Relaxed crystal structures

Hf6CO (P-31c), relaxed in r2SCAN:
{"group": "P-31c", "cell": {"a": 5.588, "c": 10.428}, "sites": [["Hf", "12i", 0.0094, 0.3307, 0.1239], ["C", "2b", 0, 0, 0], ["O", "2c", "1/3", "2/3", 0.25]]}

Ba6CuAg (P-31c), relaxed in r2SCAN:
{"group": "P-31c", "cell": {"a": 8.034, "c": 15.456}, "sites": [["Ba", "12i", 0.0007, 0.3276, 0.6232], ["Cu", "2b", 0, 0, 0], ["Ag", "2c", "1/3", "2/3", 0.25]]}

Sr6RhPt (P-31c), relaxed in r2SCAN:
{"group": "P-31c", "cell": {"a": 7.367, "c": 14.186}, "sites": [["Sr", "12i", 0.0114, 0.332, 0.123], ["Rh", "2b", 0, 0, 0], ["Pt", "2c", "1/3", "2/3", 0.25]]}

Sr6CuAg (P-31c), relaxed in r2SCAN:
{"group": "P-31c", "cell": {"a": 7.645, "c": 14.552}, "sites": [["Sr", "12i", -0.0019, 0.3263, 0.1232], ["Cu", "2b", 0, 0, 0], ["Ag", "2c", "1/3", "2/3", 0.25]]}

Sc6HO (P-31c), relaxed in r2SCAN:
{"group": "P-31c", "cell": {"a": 5.673, "c": 10.423}, "sites": [["Sc", "12i", 0.0114, 0.3432, 0.1255], ["O", "2c", "1/3", "2/3", 0.25], ["H", "2b", 0, 0, 0]]}

Sc6HO (P-31c), relaxed in revTPSS:
{"group": "P-31c", "cell": {"a": 5.671, "c": 10.256}, "sites": [["Sc", "12i", 0.0103, 0.3412, 0.1267], ["O", "2c", "1/3", "2/3", 0.25], ["H", "2b", 0, 0, 0]]}

Ba6PdPt (P-31c), relaxed in r2SCAN:
{"group": "P-31c", "cell": {"a": 7.856, "c": 15.012}, "sites": [["Ba", "12i", 0.0112, 0.3311, 0.1234], ["Pd", "2c", "1/3", "2/3", 0.25], ["Pt", "2b", 0, 0, 0]]}

Ca6RhPt (P-31c), relaxed in r2SCAN:
{"group": "P-31c", "cell": {"a": 6.868, "c": 13.267}, "sites": [["Ca", "12i", 0.0067, 0.3313, 0.1231], ["Rh", "2b", 0, 0, 0], ["Pt", "2c", "1/3", "2/3", 0.25]]}
